Relaxed structures from a DFT study of Ga(NMe2)3 adsorbed on hydroxylated bixbyite In2O3(111), with 3.4 bridging OH per nm²

They can include metastable forms and reference structures, such as a clean host or a free molecule. Learned potentials proposed many of the starting structures, and made any amorphous part.

A slab (C6GaH30In48N3O78), relaxed in r2SCAN+rVV10 with the first 49 atoms held:
166
Lattice="14.3236 0 0 -7.1618 12.4046 0 0 0 35" pbc="T T F"
H 4.276 0.312 5.001
H 11.913 3.546 5
H 5.291 8.563 5
H 0.086 6.326 5.257
H -1.729 9.163 5.256
H 1.632 9.319 5.257
O 4.125 0.157 5.938
O 12.12 3.493 5.937
O 5.232 8.755 5.94
O -0.043 6.332 6.211
O 1.694 9.202 6.211
O -1.659 9.272 6.21
O 3.449 5.996 6.622
O -3.696 6.417 6.621
O 0.241 12.394 6.621
O 8.838 3.029 6.812
O 5.363 3.233 6.812
O 7.277 6.14 6.812
O 10.528 0.131 6.859
O 2.008 3.218 6.858
O 8.942 9.053 6.859
In -1.904 5.331 7.169
In 3.492 8.091 7.17
In -1.595 11.385 7.169
In 3.666 1.933 7.328
In 7.031 1.986 7.265
In 10.812 2.209 7.328
In 9.084 5.096 7.264
In 5.364 5.319 7.264
In 7 8.26 7.328
In -0.003 8.269 7.389
In 1.7 5.216 7.525
In -3.497 8.32 7.525
In 1.79 11.269 7.525
In 0.347 2.245 7.673
In -5.394 10.978 7.673
In 5.04 11.583 7.672
O 1.87 0.644 7.817
O 12.826 1.298 7.816
O 6.782 10.46 7.818
O -0.257 4.351 8.133
O 3.517 10.007 8.134
O -3.268 10.448 8.133
O 5.279 0.783 8.196
O 11.002 4.181 8.196
O 5.197 7.437 8.195
O -1.653 7.294 8.305
O 1.667 7.327 8.305
O -0.021 10.185 8.306
O 7.331 2.234 9.327
O 5.455 4.939 9.317
O 8.714 5.18 9.329
O 3.475 2.347 9.515
O 7.444 8.211 9.519
O 10.548 1.825 9.552
O 1.942 4.891 9.682
O -3.907 8.278 9.687
O 1.953 11.642 9.719
O 0.309 2.034 9.836
O -5.557 11.128 9.855
O 5.251 11.649 9.85
In 2.06 0.866 10.148
In 12.566 1.362 10.109
In 5.405 1.292 10.195
In 10.501 4.029 10.2
In 5.568 7.062 10.198
In 6.885 10.186 10.162
In 0.01 4.159 10.302
In -3.563 10.318 10.35
In 3.562 10.317 10.314
In 7.157 4.11 10.358
In 3.816 4.224 10.443
In 8.903 6.973 10.429
In 8.754 1.177 10.525
In 1.786 6.94 10.458
In -2.059 7.416 10.471
In 0.244 10.496 10.502
O -0.292 6.263 10.762
O 1.892 9.032 10.803
O -1.61 9.54 10.834
O -1.917 3.394 10.925
O 5.195 9.037 10.932
O -3.275 12.381 10.929
O 6.885 0.11 11.134
O 10.83 5.909 11.105
O 3.767 6.422 11.106
O 5.579 3.048 11.359
O 8.898 3.261 11.379
O 6.987 6.003 11.364
O 12.764 0.974 12.236
O 1.659 0.998 12.299
O 7.17 10.482 12.318
O 3.324 4.088 12.448
O 8.997 7.469 12.419
O 0.289 3.975 12.479
O -3.879 10.175 12.54
O 3.636 10.674 12.52
O 9.117 0.758 12.631
O 1.492 6.974 12.791
O -1.917 7.595 12.758
O 0.356 10.297 12.771
In -0.361 6.066 12.941
In 2.077 9.086 13.004
In -1.634 3.098 13.079
In 5.378 9.379 13.088
In -1.733 9.669 13.148
In -3.716 12.367 13.083
In 11.029 0.245 13.231
In -7.111 12.4 13.219
In 7.191 0.074 13.328
In 3.507 6.061 13.301
In 10.64 6.322 13.279
In 5.207 3.201 13.43
In 7.279 6.281 13.428
In 8.751 9.268 13.445
In 1.9 2.964 13.474
In 8.979 2.967 13.453
O 3.839 8.107 13.727
O -1.875 11.716 13.728
O 7.044 2.222 13.837
O -1.997 5.058 13.779
O 8.961 5.042 13.886
O 5.468 5.253 13.896
O 10.946 2.269 13.956
O 6.926 8.292 14.049
O 3.659 1.873 14.059
O 0.039 1.959 14.391
O -5.507 11.408 14.419
O 5.473 11.565 14.396
O 2.19 4.807 14.713
O -4.277 7.944 14.75
O 1.734 9.361 15.125
H -0.105 1.988 15.343
H -0.263 7.514 15.337
H 2.666 11.722 15.325
N -1.292 9.359 15.437
H -5.439 11.543 15.37
H 5.498 11.546 15.358
H 9.609 7.593 15.532
N 0.6 12.084 15.539
H 9.402 1.039 15.606
H 2.464 4.722 15.63
H -2.029 7.369 15.551
H 2.393 8.833 15.585
C -1.144 7.944 15.827
C 9.159 0.002 15.863
H -3.346 9.439 15.939
Ga 0.351 10.218 16.044
H -2.502 11.004 15.957
H 5.853 0.39 16.1
H 7.125 1.601 16.162
C -2.417 9.947 16.205
C 6.898 0.552 16.365
H -0.992 7.847 16.912
H 2.2 12.267 16.933
H -2.26 9.83 17.283
H 7.052 0.355 17.432
H 2.495 8.87 17.58
N 0.743 10.008 17.868
C 1.679 8.994 18.295
H 1.218 8.001 18.452
H -0.919 11.057 18.623
C -0.221 10.27 18.913
H -0.82 9.382 19.191
H 2.142 9.28 19.251
H 0.286 10.603 19.831

A slab (C6GaH30In48N3O78), relaxed in r2SCAN+rVV10 with the first 49 atoms held:
166
Lattice="14.3236 0 0 -7.1618 12.4046 0 0 0 35" pbc="T T F"
H 4.276 0.312 5.001
H 11.913 3.546 5
H 5.291 8.563 5
H 0.086 6.326 5.257
H -1.729 9.163 5.256
H 1.632 9.319 5.257
O 4.125 0.157 5.938
O 12.12 3.493 5.937
O 5.232 8.755 5.94
O -0.043 6.332 6.211
O 1.694 9.202 6.211
O -1.659 9.272 6.21
O 3.449 5.996 6.622
O -3.696 6.417 6.621
O 0.241 12.394 6.621
O 8.838 3.029 6.812
O 5.363 3.233 6.812
O 7.277 6.14 6.812
O 10.528 0.131 6.859
O 2.008 3.218 6.858
O 8.942 9.053 6.859
In -1.904 5.331 7.169
In 3.492 8.091 7.17
In -1.595 11.385 7.169
In 3.666 1.933 7.328
In 7.031 1.986 7.265
In 10.812 2.209 7.328
In 9.084 5.096 7.264
In 5.364 5.319 7.264
In 7 8.26 7.328
In -0.003 8.269 7.389
In 1.7 5.216 7.525
In -3.497 8.32 7.525
In 1.79 11.269 7.525
In 0.347 2.245 7.673
In -5.394 10.978 7.673
In 5.04 11.583 7.672
O 1.87 0.644 7.817
O 12.826 1.298 7.816
O 6.782 10.46 7.818
O -0.257 4.351 8.133
O 3.517 10.007 8.134
O -3.268 10.448 8.133
O 5.279 0.783 8.196
O 11.002 4.181 8.196
O 5.197 7.437 8.195
O -1.653 7.294 8.305
O 1.667 7.327 8.305
O -0.021 10.185 8.306
O 7.319 2.262 9.319
O 5.476 4.958 9.333
O 8.713 5.23 9.325
O 10.545 1.835 9.511
O 3.486 2.346 9.517
O 7.459 8.222 9.544
O 1.94 4.881 9.687
O -3.898 8.289 9.719
O 1.949 11.634 9.684
O 5.237 11.653 9.834
O 0.297 2.028 9.85
O -5.556 11.124 9.852
In 2.052 0.87 10.149
In 12.539 1.348 10.141
In 6.854 10.2 10.109
In 5.422 1.292 10.197
In 10.498 4.028 10.188
In 5.578 7.076 10.203
In -0.001 4.162 10.346
In -3.55 10.332 10.329
In 3.546 10.33 10.303
In 8.754 1.19 10.439
In 7.181 4.146 10.368
In 3.827 4.224 10.431
In 1.763 6.91 10.473
In 8.918 7 10.502
In -2.037 7.401 10.504
In 0.241 10.478 10.47
O -0.3 6.246 10.835
O 1.865 9.019 10.771
O -1.928 3.371 10.92
O 5.173 9.043 10.926
O -1.613 9.538 10.857
O -3.274 12.388 10.911
O 6.887 0.054 11.094
O 10.797 5.921 11.079
O 3.782 6.426 11.108
O 5.628 3.044 11.369
O 8.897 3.328 11.376
O 7.048 6.075 11.39
O 7.093 10.552 12.231
O 12.621 0.925 12.288
O 1.65 0.971 12.307
O 9.127 0.842 12.44
O 3.358 4.059 12.424
O 0.288 3.953 12.529
O 3.566 10.658 12.481
O 9.107 7.516 12.601
O -3.905 10.227 12.552
O 1.537 6.936 12.772
O -1.932 7.57 12.794
O 0.37 10.197 12.849
In 2.09 9.049 12.942
In -1.69 2.986 13.076
In -0.355 6.056 13.142
In 5.3 9.432 13.083
In -1.756 9.662 13.127
In -3.663 12.393 13.058
In 14.29 0.038 13.21
In 10.66 6.166 13.23
In 8.598 9.423 13.241
In 7.332 0.022 13.29
In 3.53 6.047 13.286
In 1.914 2.944 13.442
In 8.962 2.921 13.446
In 5.245 3.162 13.435
In 10.803 0.156 13.473
In 7.283 6.292 13.471
O -1.779 11.742 13.64
O -2.067 4.91 13.666
O 3.785 8.138 13.782
O 7.053 2.124 13.902
O 8.911 5.006 13.895
O 5.484 5.239 13.887
O 6.901 8.343 13.975
O 3.67 1.856 14.051
O 10.877 2.222 14.061
O 0.015 1.931 14.405
O -5.653 11.37 14.394
O 5.432 11.446 14.386
O 1.907 11.926 14.728
O 2.397 4.706 14.755
O -3.567 6.978 15.267
H 0.95 8.185 15.251
H 5.483 11.311 15.338
H -0.149 1.929 15.353
N -1.891 9.396 15.423
H -5.657 11.402 15.356
H 2.905 4.486 15.543
N -0.353 6.537 15.461
H -4.006 9.413 15.515
H 1.75 6.653 15.628
H 0.152 9.982 15.615
H -3.224 11.022 15.598
H 1.847 12.283 15.619
H 10.329 6.299 15.802
C 0.874 7.267 15.835
H 0.467 4.637 15.901
H -1.314 4.723 15.934
C -3.157 9.975 15.908
Ga -1.929 7.533 16.027
H -1.023 11.239 15.967
C -0.815 10.172 16.076
C -0.392 5.245 16.192
H 0.891 7.551 16.894
H -3.208 9.934 17.004
H -0.757 9.936 17.148
H -0.362 5.4 17.276
H -4.35 7.603 17.599
N -2.271 7.397 17.856
C -3.602 7.556 18.392
H -0.277 7.302 18.52
C -1.289 7.414 18.91
H -3.704 8.479 18.992
H -3.873 6.721 19.059
H -1.314 8.351 19.493
H -1.451 6.594 19.629
